Relaxed structures: Cu(001) on BaO(001) (rock salt structure)

The metal film is strained to fit the substrate, and the learned potential PET-MAD placed it. DFT then relaxed the substrate's upper half and the film's two nearest planes, with the rest of the film rigid.

The substrate's slab alone (12 Ba and 12 O atoms), relaxed in r2SCAN+rVV10:
24
Lattice="7.8033 0 0 0 7.8033 0 0 0 24.5556" pbc="T T F"
Ba 1.949 1.947 5.5
Ba 5.851 1.947 5.5
Ba 1.949 5.848 5.5
Ba 5.851 5.848 5.5
O 3.875 3.886 5.596
O 7.777 3.886 5.596
O 3.875 7.787 5.596
O 7.777 7.787 5.596
Ba 0 0 8.231
Ba 3.902 0 8.231
O 1.951 1.951 8.231
O 5.852 1.951 8.231
Ba 0 3.902 8.231
Ba 3.902 3.902 8.231
O 1.951 5.852 8.231
O 5.852 5.852 8.231
O 0.023 0.006 10.861
O 3.924 0.006 10.861
O 0.023 3.908 10.861
O 3.924 3.908 10.861
Ba 1.948 1.951 10.954
Ba 5.849 1.951 10.954
Ba 1.948 5.853 10.954
Ba 5.849 5.853 10.954

The strained film alone (36 Cu atoms), relaxed in r2SCAN+rVV10:
36
Lattice="7.8033 0 0 0 7.8033 0 0 0 24.5556" pbc="T T F"
Cu 1.33 1.148 13.355
Cu 3.931 1.148 13.355
Cu 6.532 1.148 13.355
Cu 1.33 3.749 13.355
Cu 3.931 3.749 13.355
Cu 6.532 3.749 13.355
Cu 1.33 6.35 13.355
Cu 3.931 6.35 13.355
Cu 6.532 6.35 13.355
Cu 0.03 2.449 15.004
Cu 2.631 2.449 15.004
Cu 5.232 2.449 15.004
Cu 0.03 5.05 15.004
Cu 2.631 5.05 15.004
Cu 5.232 5.05 15.004
Cu 0.03 7.651 15.004
Cu 2.631 7.651 15.004
Cu 5.232 7.651 15.004
Cu 1.331 1.149 16.717
Cu 3.932 1.149 16.717
Cu 6.534 1.149 16.717
Cu 1.331 3.75 16.717
Cu 3.932 3.75 16.717
Cu 6.534 3.75 16.717
Cu 1.331 6.351 16.717
Cu 3.932 6.351 16.717
Cu 6.534 6.351 16.717
Cu 0.031 2.449 18.497
Cu 2.632 2.449 18.497
Cu 5.233 2.449 18.497
Cu 0.031 5.05 18.497
Cu 2.632 5.05 18.497
Cu 5.233 5.05 18.497
Cu 0.031 7.651 18.497
Cu 2.632 7.651 18.497
Cu 5.233 7.651 18.497
